Relaxed structures: amorphous SiO2/HfO2 with an oxide layer of 75% Sr and 25% Yb

Each slab has the added oxide between SiO2 below and HfO2 above. Learned potentials melted, quenched and relaxed it. DFT then relaxed only its middle, for up to 12 steps.

A slab (Hf24O105Si24Sr6Yb2), relaxed in r2SCAN:
161
Lattice="10.5 0 0 0 10.5 0 0 0 29" pbc="T T F"
O 0.8 4.905 5.233
O 2.121 7.28 5.216
O 3.674 9.359 5.522
O 4.831 1.484 5.626
O 0.813 2.128 5.578
O 10.127 7.461 5.588
O 3.021 3.514 5.693
Si 0.868 6.426 5.8
O 6.137 9.443 5.857
Si 1.425 3.586 5.981
O 0.05 10.174 5.991
Si 4.831 10.38 6.1
Si 3.241 7.932 6.188
Si 4.372 2.923 6.382
O 5.405 4.219 6.366
O 4.287 6.705 6.373
Si 9.913 8.779 6.541
O 6.742 6.724 6.609
Si 0.687 0.964 6.728
O 8.355 8.876 6.771
Si 6.857 8.357 6.853
Si 5.452 5.758 6.98
O 1.055 6.288 7.419
O 2.126 0.716 7.47
O 1.073 3.748 7.556
O 2.691 8.242 7.706
O 4.603 10.493 7.693
O 4.023 2.496 7.925
O 10.264 1.556 7.951
O 0.096 8.623 8.003
Si 3.498 0.993 8.323
Si 1.317 7.613 8.309
O 6.269 8.581 8.339
O 5.309 5.519 8.586
Si 0.381 2.865 8.711
O 9.698 3.908 9.145
O 6.991 3.901 9.53
O 7.744 10.299 9.748
Si 6.833 8.957 9.792
O 3.587 0.721 9.919
Si 5.694 4.767 9.926
O 1.321 7.16 9.863
O 1.179 2.435 10.054
Si 8.481 3.822 10.179
O 7.726 7.726 10.386
O 4.378 4.09 10.602
O 2.945 8.913 10.592
O 8.568 2.273 10.679
Si 7.515 1.036 10.79
O 5.528 9.234 10.767
O 6.026 1.522 10.853
Si 4.062 10.016 10.933
O 8.587 5.166 11.148
O 6.126 5.79 11.124
Si 2.262 7.572 11.104
O 3.42 6.496 11.429
Si 7.602 6.468 11.42
Si 1.339 2.873 11.631
O 1.993 4.358 11.592
Si 3.491 4.915 11.758
O 7.904 0.357 12.268
O 10.456 3.09 12.449
O 2.222 1.83 12.483
Sr 4.687 2.215 12.524
O 1.45 7.848 12.482
O 3.968 10.338 12.526
O 7.505 6.978 12.93
O 4.154 4.537 13.155
O 7.824 2.92 13.512
Sr 6.03 8.966 13.454
Si 7.677 1.276 13.588
Sr 6.227 5.215 13.993
Yb 2.315 0.413 14.092
Si 1.546 8.024 14.087
O 6.205 0.975 14.158
Hf 9.763 2.978 14.231
O 0.593 9.344 14.443
O 8.968 0.983 14.56
O 2.973 8.638 14.645
O 1.303 6.638 14.858
O 0.871 1.979 15.05
O 9.538 4.89 15.159
O 5.27 7.159 15.366
O 7.667 9.324 15.366
O 3.552 0.76 15.782
Hf 9.52 9.57 15.786
O 7.005 4.793 16.237
Sr 6.611 0.902 16.448
Si 8.54 4.428 16.398
O 9.796 7.674 16.395
Hf 3.833 7.895 16.411
O 8.973 2.859 16.474
Hf 0.551 6.135 16.601
Sr 7.3 7.336 16.673
Hf 0.571 2.244 17.01
O 10.001 0.496 17.142
O 0.946 4.195 17.068
O 5.183 9.461 17.195
O 2.407 6.611 17.376
O 2.469 9.112 17.645
Hf 3.444 0.345 17.672
O 9.055 5.224 17.761
O 8.539 9.297 17.995
O 2.184 1.778 18.065
O 4.605 7.466 18.377
O 5.117 0.975 18.728
O 4.816 3.84 18.768
O 7.644 2.156 18.861
Hf 9.046 0.577 18.971
O 10.192 2.276 18.996
Sr 2.271 4.043 19.067
O 0.46 7.378 19.106
Hf 2.483 7.722 19.247
Hf 5.633 9.136 19.208
O 7.092 7.472 19.299
Hf 9.054 3.871 19.372
Yb 5.478 5.824 19.367
Hf 9.167 8.146 19.516
Hf 5.874 2.553 19.655
O 3.731 9.487 19.87
O 7.142 4.479 19.989
O 0.1 4.776 20.025
O 3.482 5.968 20.028
O 10.264 9.873 19.957
O 7.267 10.147 19.991
O 1.927 3.369 21.562
O 5.424 3.371 21.564
O 8.925 3.366 21.566
O 1.926 8.617 21.578
O 5.424 8.619 21.578
O 8.925 8.615 21.576
O 1.926 0.644 21.765
O 5.429 0.644 21.767
O 8.927 0.638 21.77
O 1.925 5.896 21.762
O 5.431 5.896 21.767
O 8.928 5.894 21.763
Hf 0.176 4.781 22.047
Hf 3.677 4.784 22.047
Hf 7.179 4.781 22.051
Hf 0.178 10.029 22.061
Hf 3.676 10.031 22.061
Hf 7.175 10.029 22.063
Hf 1.928 2.12 23.147
Hf 5.427 2.119 23.148
Hf 8.928 2.115 23.149
Hf 1.927 7.362 23.157
Hf 5.429 7.364 23.159
Hf 8.928 7.362 23.157
O 0.179 3.41 23.518
O 3.673 3.412 23.518
O 7.173 3.408 23.52
O 0.177 8.657 23.533
O 3.675 8.657 23.533
O 7.172 8.656 23.534
O 0.177 0.971 23.579
O 3.677 0.972 23.578
O 7.177 0.97 23.583
O 0.176 6.215 23.578
O 3.677 6.217 23.577
O 7.182 6.215 23.581

A slab (Hf24O105Si24Sr6Yb2), relaxed in r2SCAN:
161
Lattice="10.5 0 0 0 10.5 0 0 0 29" pbc="T T F"
O 8.537 1.519 5.162
O 7.627 9.33 5.198
O 7.318 6.586 5.264
O 8.149 4.062 5.437
O 9.685 7.836 5.394
O 0.241 3.421 5.504
O 1.026 5.926 5.668
Si 9.214 2.897 5.821
O 5.529 4.662 5.809
Si 8.112 7.9 5.828
Si 7.677 0.293 5.892
Si 7.079 5.138 5.998
O 2.837 4.144 6.056
Si 0.442 7.311 6.246
O 6.146 0.677 6.326
Si 1.261 4.443 6.306
O 1.574 8.473 6.512
Si 4.309 4.074 6.734
O 4.557 2.524 7.047
O 8.451 0.153 7.31
O 9.367 2.627 7.419
O 7.882 7.853 7.449
Si 5.653 1.527 7.645
O 7.405 5.312 7.59
O 10.353 6.924 7.697
O 3.285 7.091 7.81
O 0.984 4.418 7.925
Si 2.449 8.462 7.896
Si 8.473 1.536 8.179
O 7.002 2.208 8.248
O 4.376 4.827 8.169
O 3.362 9.729 8.244
Si 7.291 6.694 8.438
O 5.745 7.101 8.586
Si 4.351 6.326 8.745
O 5.398 0.435 8.831
O 1.395 8.459 9.137
Si 0.325 7.244 9.23
Si 3.911 0.15 9.45
O 3.379 1.678 9.537
O 9.043 1.239 9.648
Si 0.998 4.431 9.553
O 1.157 6.02 9.859
O 7.812 6.595 9.922
O 2.154 3.662 10.312
O 10.147 3.98 10.305
O 3.922 6.295 10.314
O 9.923 7.738 10.474
O 3.856 9.741 10.732
Si 3.415 2.763 10.762
O 4.639 3.838 10.968
Sr 6.141 9.083 10.964
Si 8.505 1.462 11.177
Si 8.647 7.033 11.272
O 8.108 3.047 11.427
O 7.357 0.482 11.586
Si 4.392 5.34 11.639
Si 9.318 4.084 11.71
Sr 2.123 8.346 11.655
O 3.342 1.81 12.048
O 9.019 5.638 11.988
O 9.822 1.184 12.166
O 7.954 8.081 12.191
O 5.509 6.234 12.35
O 3.152 5.034 12.673
O 9.978 3.596 13.135
O 2.081 10.063 13.232
Si 2.647 1.047 13.3
O 5.548 9.476 13.268
Si 10.355 2.015 13.486
O 1.447 2.065 13.65
O 2.738 7.345 13.674
Sr 8.131 10.001 13.792
Si 2.955 5.801 14.132
Yb 5.529 7.416 14.244
O 3.805 1.013 14.494
Si 4.922 10.238 14.577
O 9.616 1.419 14.776
O 10.359 8.404 14.922
O 4.34 5.801 15.021
O 1.764 5.345 15.123
O 7.409 7.463 15.202
O 6.183 0.427 15.303
Yb 1.995 8.701 15.274
O 4.237 8.98 15.307
Sr 10.164 4.365 15.992
Hf 8.999 8.036 16.219
O 3.437 3.66 16.341
O 8.423 9.934 16.284
O 0.982 2.379 16.367
O 1.842 0.003 16.535
Sr 5.866 3.996 16.604
Hf 2.879 1.849 16.741
Hf 10.225 0.835 16.8
O 2.307 7.409 16.97
Hf 2.735 5.462 17.051
Hf 6.705 0.218 17.259
O 8.234 1.597 17.345
O 9.604 6.517 17.342
O 5 1.778 17.435
O 8.521 4.103 17.798
O 4.526 5.594 17.886
O 5.088 9.564 17.881
O 10.378 9.552 17.985
O 1.35 4.628 18.338
O 10.393 1.969 18.566
Sr 2.592 9.166 18.615
O 7.541 9.135 18.714
O 2.663 2.036 18.771
Hf 8.973 5.665 19.017
Hf 8.245 2.44 19.149
O 7.138 6.242 19.143
O 6.424 3.556 19.246
O 6.623 0.956 19.302
Hf 4.877 2.14 19.467
Hf 1.082 3.073 19.552
Hf 5.388 5.568 19.643
Hf 9.302 9.276 19.571
Hf 5.725 9.279 19.682
O 4.595 7.557 20.033
O 4.276 0.265 20.144
O 9.549 3.919 20.121
O 9.502 7.389 20.14
O 9.136 0.612 20.211
O 4.095 3.963 20.162
O 5.549 9.237 21.748
O 0.304 2.221 21.771
O 5.551 2.226 21.75
O 0.302 5.726 21.773
O 5.549 5.73 21.753
O 0.303 9.228 21.772
O 3.022 2.228 21.954
O 8.276 2.223 21.958
O 3.02 5.73 21.95
O 8.277 5.726 21.961
O 3.02 9.229 21.952
O 8.276 9.225 21.956
Hf 4.139 0.479 22.233
Hf 4.138 3.979 22.234
Hf 4.137 7.481 22.231
Hf 9.394 0.474 22.253
Hf 9.391 3.974 22.255
Hf 9.392 7.477 22.255
Hf 6.799 2.224 23.339
Hf 6.799 5.727 23.34
Hf 6.8 9.228 23.337
Hf 1.558 2.225 23.353
Hf 1.558 5.727 23.353
Hf 1.558 9.227 23.354
O 0.263 0.478 23.73
O 5.507 0.483 23.709
O 0.261 3.976 23.73
O 5.506 3.981 23.707
O 0.263 7.478 23.73
O 5.507 7.486 23.703
O 2.707 0.476 23.77
O 7.949 0.473 23.772
O 2.706 3.978 23.768
O 7.945 3.974 23.771
O 2.707 7.477 23.769
O 7.947 7.477 23.773

A slab (Hf24O105Si24Sr6Yb2), relaxed in r2SCAN:
161
Lattice="10.5 0 0 0 10.5 0 0 0 29" pbc="T T F"
O 0.289 7.352 5.215
O 8.168 8.371 5.213
O 5.524 9.154 5.345
O 7.539 0.433 5.373
O 8.546 5.795 5.423
O 2.95 8.216 5.42
O 7.878 3.098 5.749
Si 9.219 7.242 5.748
Si 7.068 9.426 5.815
O 3.415 0.221 6.075
O 9.895 1.526 6.142
O 10.325 4.081 6.12
Si 1.636 7.568 6.141
Si 4.06 9.236 6.074
Si 8.732 4.411 6.241
Si 8.265 1.59 6.25
O 1.94 2.366 6.268
Si 0.412 2.685 6.685
O 2.099 6.208 6.914
Si 2.875 1.327 7.119
O 1.203 8.597 7.331
O 9.375 7.399 7.365
O 7.112 9.356 7.447
O 4.313 8.902 7.625
O 7.849 1.303 7.829
O 4.19 2.051 7.765
O 8.316 4.594 7.785
Si 10.303 8.498 8.128
O 9.588 9.929 8.079
O 1.874 0.763 8.309
O 0.317 2.795 8.313
O 5.764 4.244 8.314
O 3.12 4.274 8.339
Si 2.657 5.803 8.388
Si 8.041 10.284 8.414
Si 4.426 3.384 8.667
O 3.954 6.67 8.844
Si 7.26 4.337 8.982
Si 4.085 8.324 9.123
Si 0.961 1.662 9.319
O 1.442 5.906 9.512
O 0.015 8.066 9.67
O 7.674 3.033 9.855
O 5.15 9.383 9.871
O 7.736 10.315 9.952
O 7.245 5.514 10.065
O 2.876 8.416 10.202
O 0.03 0.737 10.279
O 4.456 3.075 10.255
O 1.942 2.387 10.376
Si 0.503 6.773 10.539
O 7.853 7.863 10.55
Si 5.309 0.002 11.055
Si 3.356 2.245 11.104
O 9.642 6.062 11.142
O 6.218 1.356 11.159
Si 7.993 6.375 11.214
Si 7.745 9.29 11.187
O 3.854 0.708 11.302
Si 7.427 2.422 11.328
Si 9.983 0.589 11.813
Si 2.984 7.782 11.752
O 8.872 1.815 11.904
O 1.387 7.205 11.877
O 6.353 9.587 12.023
O 4.034 6.615 12.072
O 9.022 9.725 12.075
O 3.212 2.988 12.525
O 7.138 3.478 12.498
O 7.263 6.404 12.628
O 3.383 9.01 12.71
O 0.469 0.453 13.041
O 0.594 3.796 13.249
Sr 5.184 4.809 13.251
Si 2.063 3.325 13.659
Sr 5.511 8.104 13.74
Yb 8.955 3.497 13.776
Sr 2.402 10.22 14.386
O 2.817 4.479 14.55
Sr 0.925 6.027 14.607
O 2.1 2.087 14.723
Sr 8.916 10.038 14.688
O 9.101 5.363 14.812
O 8.552 1.836 14.867
O 6.488 10.165 15.289
O 5.521 6.311 15.368
O 2.972 7.899 15.359
O 6.934 4.012 15.9
O 7.836 7.912 15.885
O 4.674 2.728 16.123
Hf 7.711 5.914 16.074
Yb 6.922 1.709 16.162
Hf 2.7 3.107 16.355
O 0.911 4.24 16.569
Hf 4.034 6.924 16.606
Hf 6.843 9.261 17.087
O 8.515 0.024 17.201
O 3.564 4.934 17.31
O 2.379 1.469 17.457
Hf 5.507 4.003 17.452
O 9.184 5.853 17.683
O 5.858 0.38 17.774
O 6.307 5.796 17.819
O 5.143 8.148 17.801
O 2.469 7.108 18.044
O 6.86 2.767 18.197
Hf 10.351 4.172 18.169
O 9.727 2.359 18.284
O 7.614 8.29 18.829
Hf 9.465 0.474 18.92
O 10.254 8.943 18.921
O 4.384 2.986 19.01
O 1.677 3.696 19.046
Hf 2.595 5.524 19.122
Hf 9.364 7.207 19.291
Sr 2.262 9.099 19.323
Hf 5.9 1.496 19.36
Hf 2.593 1.916 19.364
Hf 6.14 7.013 19.368
O 0.552 5.892 19.697
O 0.93 0.692 19.837
O 4.067 0.539 19.911
O 7.738 0.645 19.903
O 4.348 6.008 19.897
O 7.777 6.032 19.982
O 2.493 1.987 21.52
O 5.989 1.984 21.519
O 9.493 1.982 21.519
O 2.486 7.236 21.515
O 5.992 7.233 21.516
O 9.495 7.232 21.517
O 2.491 4.709 21.71
O 5.993 4.707 21.71
O 9.492 4.704 21.706
O 2.493 9.961 21.711
O 5.992 9.957 21.708
O 9.492 9.957 21.707
Hf 0.743 0.577 22.002
Hf 4.243 0.578 22.003
Hf 7.743 0.575 22.001
Hf 0.741 5.827 21.998
Hf 4.242 5.825 21.998
Hf 7.744 5.824 21.999
Hf 2.491 3.242 23.103
Hf 5.992 3.24 23.102
Hf 9.492 3.24 23.101
Hf 2.49 8.489 23.099
Hf 5.991 8.49 23.098
Hf 9.492 8.489 23.099
O 0.742 1.949 23.474
O 7.741 1.948 23.47
O 4.243 1.95 23.475
O 0.74 4.391 23.528
O 4.241 4.391 23.528
O 7.743 4.391 23.529
O 0.741 7.198 23.472
O 4.238 7.2 23.466
O 7.744 7.198 23.469
O 0.741 9.64 23.528
O 4.242 9.64 23.528
O 7.741 9.639 23.527

A slab (Hf24O105Si24Sr6Yb2), relaxed in r2SCAN:
161
Lattice="10.5 0 0 0 10.5 0 0 0 29" pbc="T T F"
O 8.62 4.161 5.127
O 5.714 4.137 5.319
O 0.747 5.16 5.285
O 2.702 7.331 5.412
O 5.277 7.773 5.599
O 3.892 2.138 5.747
O 7.341 6.293 5.736
Si 7.195 4.681 5.798
Si 10.064 4.243 5.947
O 3.81 9.864 5.924
O 3.202 4.806 6.035
Si 2.022 5.938 6.002
Si 4.367 3.67 6.17
Si 3.845 8.242 6.167
O 0.061 2.708 6.296
O 7.486 8.92 6.385
Si 6.628 7.547 6.453
O 9.301 0.423 6.565
Si 3.911 0.792 6.705
Si 8.727 9.537 7.216
O 7.202 4.192 7.335
O 9.757 8.275 7.299
Si 9.943 1.676 7.42
O 9.688 4.899 7.398
O 1.394 6.51 7.384
O 2.667 0.768 7.716
O 5.21 1.019 7.701
O 4.679 3.568 7.759
O 3.847 7.892 7.771
O 6.277 7.185 8.02
Si 0.535 7.675 8.105
Si 8.517 4.153 8.255
O 1.433 8.998 8.349
O 8.979 2.593 8.372
O 0.371 0.977 8.552
Si 5.148 2.332 8.688
O 8.257 10.079 8.667
Si 1.675 0.043 8.753
Si 4.896 7.31 8.877
Sr 2.351 4.214 9.403
O 4.234 5.872 9.412
O 6.415 2.851 9.528
O 10.497 7.191 9.543
O 8.071 4.793 9.638
O 4.014 2.117 9.808
O 2.361 0.094 10.188
Si 8.522 0.054 10.194
O 0.255 4.677 10.162
O 5.293 7.692 10.417
Si 7.053 3.953 10.579
Si 10.366 6.089 10.764
O 9.896 0.13 10.861
Si 2.952 1.445 10.943
O 7.218 0.559 10.968
O 1.87 2.614 10.979
Si 4.827 6.168 11.006
O 5.971 4.98 11.212
O 7.842 3.023 11.654
O 8.989 6.052 11.682
O 0.755 6.536 12.121
O 3.795 6.049 12.166
Si 7.25 1.589 12.312
Sr 10.468 2.594 12.346
O 3.49 1.069 12.353
O 5.886 1.89 13
Si 9.9 6.022 13.105
O 8.443 1.028 13.259
O 4.881 9.023 13.265
Sr 2.467 8.001 13.525
O 10.129 4.554 13.684
Sr 4.533 4.087 13.766
Yb 4.434 0.558 14.15
O 9.54 7.114 14.158
Si 5.497 8.338 14.567
Si 8.992 1.025 14.833
O 0.015 1.592 14.767
O 2.559 10.241 14.779
O 6.91 7.642 14.905
O 4.442 7.136 15.072
O 2.652 3.804 15.16
O 9.314 10.06 15.441
O 6.249 4.593 15.514
O 4.828 2.21 15.567
O 5.585 9.71 15.559
O 7.981 1.948 15.664
O 0.872 8.331 15.787
Yb 9.027 7.987 15.919
Hf 0.993 10.32 15.923
Sr 0.114 3.858 16.055
Hf 5.928 6.374 16.491
Hf 6.533 2.985 16.562
Hf 3.211 2.932 16.801
O 1.739 1.586 17.018
Sr 2.702 6.931 17.135
O 7.742 6.672 17.165
Si 5.813 9.498 17.214
O 5.135 8.064 17.476
O 2.058 4.385 17.633
O 7.405 9.423 17.576
O 5.059 0.28 17.826
O 4.722 5.463 17.75
O 10.18 5.625 17.761
O 7.821 3.898 17.948
O 5.025 2.959 17.975
O 0.966 9.91 17.954
O 8.345 1.258 18.778
Hf 8.646 6.17 18.857
Hf 1.366 1.222 19.074
O 0.119 2.828 19.177
O 1.488 6.974 19.174
O 9.331 8.058 19.18
O 3.106 2.186 19.323
Hf 1.133 4.832 19.316
Hf 8.192 9.903 19.403
Hf 4.94 1.266 19.531
Hf 4.937 4.425 19.487
Hf 8.356 2.996 19.628
Hf 0.924 8.766 19.651
O 6.288 2.645 20.001
O 6.618 5.378 19.966
O 2.519 10.223 20.008
O 3.05 5.004 20.071
O 9.692 4.997 20.13
O 6.384 10.367 20.109
O 10.127 10.416 20.097
O 1.177 3.793 21.689
O 4.675 3.798 21.686
O 8.184 3.792 21.688
O 1.18 9.042 21.696
O 4.679 9.046 21.694
O 8.188 9.041 21.697
O 1.176 1.07 21.892
O 4.677 1.072 21.886
O 8.18 1.068 21.89
O 1.178 6.32 21.889
O 4.68 6.324 21.881
O 8.181 6.321 21.886
Hf 2.929 5.21 22.17
Hf 6.429 5.211 22.169
Hf 9.93 5.207 22.174
Hf 2.926 10.458 22.179
Hf 6.428 10.459 22.178
Hf 9.929 10.456 22.183
Hf 1.177 2.547 23.276
Hf 4.676 2.548 23.27
Hf 8.178 2.545 23.274
Hf 1.18 7.793 23.281
Hf 4.681 7.794 23.276
Hf 8.182 7.792 23.28
O 2.926 3.842 23.645
O 6.426 3.841 23.64
O 9.927 3.841 23.65
O 6.431 9.09 23.65
O 2.928 1.402 23.701
O 6.426 1.401 23.699
O 9.926 1.399 23.704
O 2.933 6.647 23.698
O 6.43 6.648 23.697
O 9.929 6.646 23.702
O 2.928 9.09 23.652
O 9.933 9.088 23.659

A slab (Hf24O105Si24Sr6Yb2), relaxed in r2SCAN:
161
Lattice="10.5 0 0 0 10.5 0 0 0 29" pbc="T T F"
O 6.755 5.609 5.23
O 3.919 6.022 5.221
O 9.316 6.219 5.238
O 10.026 8.776 5.237
O 8.464 3.611 5.405
O 1.366 6.71 5.403
O 8.96 0.891 5.619
Si 8.218 5.173 5.804
Si 10.4 7.28 5.805
O 2.693 2.35 5.917
Si 5.292 5.45 5.904
O 5.055 3.831 5.971
O 0.951 0.298 6.085
Si 9.948 10.167 6.087
Si 8.991 2.382 6.324
Si 2.692 6.386 6.255
O 4.995 1.237 6.612
Si 4.161 2.634 6.589
O 0.071 2.704 6.596
Si 1.38 1.749 6.683
O 3.12 7.67 7.149
O 5.299 9.043 7.223
O 2.547 5.173 7.348
O 5.401 6.365 7.271
O 8.339 5.241 7.423
O 10.437 7.407 7.436
O 9.418 9.768 7.585
Si 5.199 0.071 7.738
O 8.08 2.36 7.678
Si 4.609 7.704 7.806
O 3.86 3.095 8.111
O 1.715 1.569 8.246
O 6.625 0.3 8.446
Si 9.597 8.398 8.435
O 3.906 0.121 8.716
Si 3.162 4.442 8.676
O 8.208 7.57 8.704
Si 8.342 5.941 8.864
Si 7.553 1.529 8.99
Si 2.506 0.675 9.338
O 4.595 7.809 9.416
O 1.863 4.009 9.506
O 6.552 2.649 9.743
O 7.081 5.316 9.653
O 3.991 5.367 9.704
O 8.687 0.976 9.913
O 9.588 5.551 9.929
O 10.222 8.461 9.921
O 1.8 9.847 9.883
O 2.094 7.246 10.082
Si 3.658 6.858 10.343
Si 6.947 3.97 10.58
Si 1.23 8.526 10.606
O 2.369 1.651 10.658
Si 1.917 3.208 10.89
O 8.418 3.597 11.26
Si 9.711 4.596 11.299
O 0.363 3.413 11.378
O 6.148 4.456 11.852
O 3.959 6.907 11.905
Sr 9.626 1.238 11.969
O 2.834 3.73 12.05
Sr 8.793 7.718 12.005
O 1.02 8.547 12.185
O 9.651 5.478 12.642
Yb 4.36 4.973 12.8
O 8.508 9.887 12.823
O 6.577 8.323 13.53
O 6.274 0.632 13.575
O 4.962 3.055 13.792
Si 7.22 9.798 13.75
Sr 2.801 7.941 13.916
Sr 7.512 4.378 14
O 9.478 2.308 14.201
Sr 2.444 2.703 14.309
O 2.861 5.242 14.317
Si 5.598 1.787 14.513
O 5.408 5.89 14.668
O 4.294 1.092 15.24
O 8.111 6.57 15.238
O 7.642 9.679 15.344
O 4.784 8.993 15.384
O 6.718 2.347 15.538
Sr 10.387 5.707 15.472
Hf 6.427 7.519 15.503
Si 9.667 2.486 15.773
O 2.34 9.881 15.76
Hf 3.923 5.385 16.023
Si 3.92 10.19 15.976
O 0.708 2.894 16.074
O 8.762 3.825 16.248
O 2.263 6.659 16.254
O 3.236 3.533 16.405
O 9.096 1.336 16.876
O 4.956 6.877 17.055
Hf 7.653 10.232 17.214
Hf 7.25 3.01 17.398
O 5.807 4.321 17.465
O 6.781 8.487 17.511
O 4.015 10.469 17.63
O 0.417 8.072 17.714
O 6.449 1.164 17.817
Hf 1.923 3.194 17.829
O 0.601 4.885 17.787
Yb 1.882 9.746 17.89
O 1.173 1.25 18.002
Hf 1.897 6.632 18.18
O 3.138 5.093 18.449
O 3.132 8.115 18.73
Hf 5.178 7.969 18.762
O 8.851 9.955 18.793
O 8.721 3.014 18.91
O 3.57 2.6 18.991
O 8.715 6.399 19.013
Hf 4.933 1.118 19.186
Hf 10.079 1.234 19.16
Hf 4.845 4.448 19.218
Hf 9.767 4.732 19.284
Hf 9.699 8.103 19.287
O 6.03 2.832 19.706
O 0.656 3.006 19.71
O 5.711 6.285 19.69
O 5.736 9.809 19.703
O 0.646 9.898 19.736
O 0.638 6.469 19.799
O 4.716 1.126 21.34
O 9.966 1.131 21.338
O 4.72 4.627 21.341
O 9.969 4.632 21.34
O 4.721 8.132 21.343
O 9.973 8.124 21.341
O 1.991 1.126 21.534
O 7.24 1.127 21.537
O 1.994 4.627 21.536
O 7.244 4.628 21.535
O 1.999 8.126 21.535
O 7.247 8.125 21.537
Hf 0.877 2.877 21.822
Hf 6.126 2.877 21.824
Hf 0.879 6.377 21.825
Hf 6.13 6.376 21.825
Hf 0.879 9.875 21.821
Hf 6.127 9.875 21.826
Hf 3.462 1.125 22.923
Hf 8.711 1.127 22.922
Hf 3.462 4.624 22.925
Hf 8.714 4.627 22.924
Hf 3.465 8.125 22.926
Hf 8.716 8.126 22.925
O 4.753 2.876 23.293
O 10.004 2.879 23.291
O 4.756 6.374 23.294
O 10.007 6.376 23.296
O 4.756 9.877 23.298
O 10.006 9.879 23.289
O 2.313 2.874 23.351
O 7.563 2.878 23.352
O 2.315 6.377 23.354
O 7.566 6.376 23.354
O 2.314 9.874 23.35
O 7.565 9.875 23.351

A slab (Hf24O105Si24Sr6Yb2), relaxed in r2SCAN:
161
Lattice="10.5 0 0 0 10.5 0 0 0 29" pbc="T T F"
O 9.346 1.275 5.349
O 10.116 6.56 5.335
O 10.09 9.16 5.265
O 9.196 4.045 5.481
O 2.081 8.043 5.574
Si 0.441 7.893 5.846
O 7.469 5.895 6.015
Si 9.2 10.285 6.041
Si 9.087 5.543 6.126
O 7.614 9.796 6.137
O 4.703 9.292 6.165
O 5.853 1.203 6.331
Si 9.341 2.633 6.27
O 4.55 5.86 6.322
Si 3.198 8.731 6.647
Si 6.062 10.117 6.676
O 5.995 3.833 6.792
Si 6.083 5.442 6.788
O 8.076 2.392 7.25
O 0.166 2.857 7.172
O 2.293 9.936 7.241
Si 6.465 2.39 7.274
O 10.027 10.475 7.446
Si 3.392 6.002 7.523
O 0.282 7.858 7.488
O 1.754 5.787 7.589
O 9.614 5.577 7.703
O 3.493 7.612 7.799
Si 1.002 10.329 8.141
O 6.267 6.156 8.231
Si 0.398 6.431 8.298
O 6.15 9.936 8.293
O 3.85 4.76 8.493
O 1.461 1.271 8.722
Si 0.568 2.601 8.714
O 6.029 2.026 8.792
O 1.509 3.775 9.364
Si 6.299 0.566 9.456
O 9.676 2.475 9.48
O 0.974 9.375 9.474
Si 3.039 4.124 9.81
Si 6.495 6.615 9.758
O 0.134 6.396 9.906
O 7.837 0.504 10.049
O 8.056 6.972 9.964
O 5.611 7.839 10.414
Si 9.103 1.442 10.532
O 5.21 0.32 10.585
O 5.993 5.335 10.631
O 3.514 2.883 10.757
O 3.298 5.349 10.916
Si 9.206 6.262 10.874
Si 1.081 9.903 11.018
O 2.536 0.145 11.143
O 10.278 0.45 11.067
O 8.754 4.709 11.084
Si 4.043 0.141 11.696
Si 4.796 5.327 11.702
O 8.541 2.211 11.806
Si 5.488 8.03 12.073
O 0.918 8.858 12.197
O 9.515 6.844 12.312
Si 3.757 2.925 12.448
Si 8.995 3.71 12.376
O 4.459 9.255 12.433
Sr 1.297 5.863 12.487
O 4.993 3.989 12.562
O 4.75 6.653 12.619
Sr 8.346 10.034 12.585
O 4.219 1.376 12.75
O 6.896 8.181 12.749
O 0.01 3.762 12.823
O 2.643 3.458 13.436
O 7.943 3.867 13.621
O 10.013 10.472 14.164
O 7.457 1.137 14.313
Hf 0.947 8.943 14.325
O 1.823 7.135 14.365
Sr 0.908 1.927 14.477
Sr 8.013 6.749 14.603
O 2.327 10.256 14.626
Si 7.809 2.669 14.825
Sr 4.699 10.475 15.202
O 9.735 8.298 15.428
O 9.316 2.706 15.526
O 6.658 8.839 15.61
O 6.525 3.127 15.684
Sr 2.908 5.454 15.677
Yb 8.406 10.19 15.712
O 7.919 6.668 17.142
O 1.317 4.027 17.232
O 4.482 6.79 17.217
O 8.069 1.305 17.254
O 1.132 1.543 17.284
O 4.519 1.514 17.272
O 1.385 6.683 17.324
O 4.446 4.04 17.411
O 1.279 9.261 17.41
O 4.527 9.311 17.41
Hf 9.823 2.705 17.637
Yb 9.979 7.912 17.579
Hf 6.372 8.066 17.551
O 8.18 9.22 17.619
Hf 6.288 2.799 17.661
O 8.116 3.887 17.672
Hf 2.839 2.672 17.874
Hf 2.88 7.995 17.902
Hf 1.07 0.105 18.908
Hf 4.628 0.153 18.945
Hf 1.124 5.335 18.898
Hf 4.627 5.437 18.93
Hf 8.043 5.463 18.873
Hf 8.1 0.144 18.996
O 9.85 6.376 19.031
O 6.336 1.307 19.096
O 9.837 1.266 19.061
O 6.309 6.582 19.066
O 2.847 1.241 19.233
O 10.088 3.894 19.31
O 6.252 4.051 19.34
O 2.909 6.522 19.294
O 6.314 9.273 19.323
O 2.827 3.975 19.406
O 2.895 9.269 19.442
O 9.963 9.281 19.407
O 1.118 5.161 21.036
O 4.634 5.158 21.038
O 8.122 5.164 21.039
O 1.123 10.414 21.039
O 4.635 10.409 21.043
O 8.134 10.413 21.041
O 1.123 2.638 21.23
O 4.626 2.632 21.227
O 8.124 2.637 21.232
O 1.129 7.888 21.225
O 4.631 7.885 21.231
O 8.13 7.886 21.236
Hf 2.875 3.751 21.517
Hf 6.375 3.755 21.522
Hf 9.873 3.756 21.52
Hf 2.88 9.004 21.522
Hf 6.382 9.004 21.525
Hf 9.879 9.008 21.523
Hf 1.124 1.171 22.621
Hf 4.627 1.17 22.622
Hf 8.127 1.17 22.622
Hf 1.126 6.421 22.616
Hf 4.628 6.418 22.619
Hf 8.128 6.418 22.623
O 2.876 2.32 23.047
O 9.874 2.322 23.049
O 2.876 5.128 22.982
O 6.377 5.129 22.995
O 9.873 5.13 22.991
O 2.877 7.568 23.047
O 9.882 7.571 23.049
O 2.877 10.379 22.99
O 6.383 10.38 22.994
O 9.88 10.38 22.996
O 6.372 2.321 23.051
O 6.377 7.57 23.053
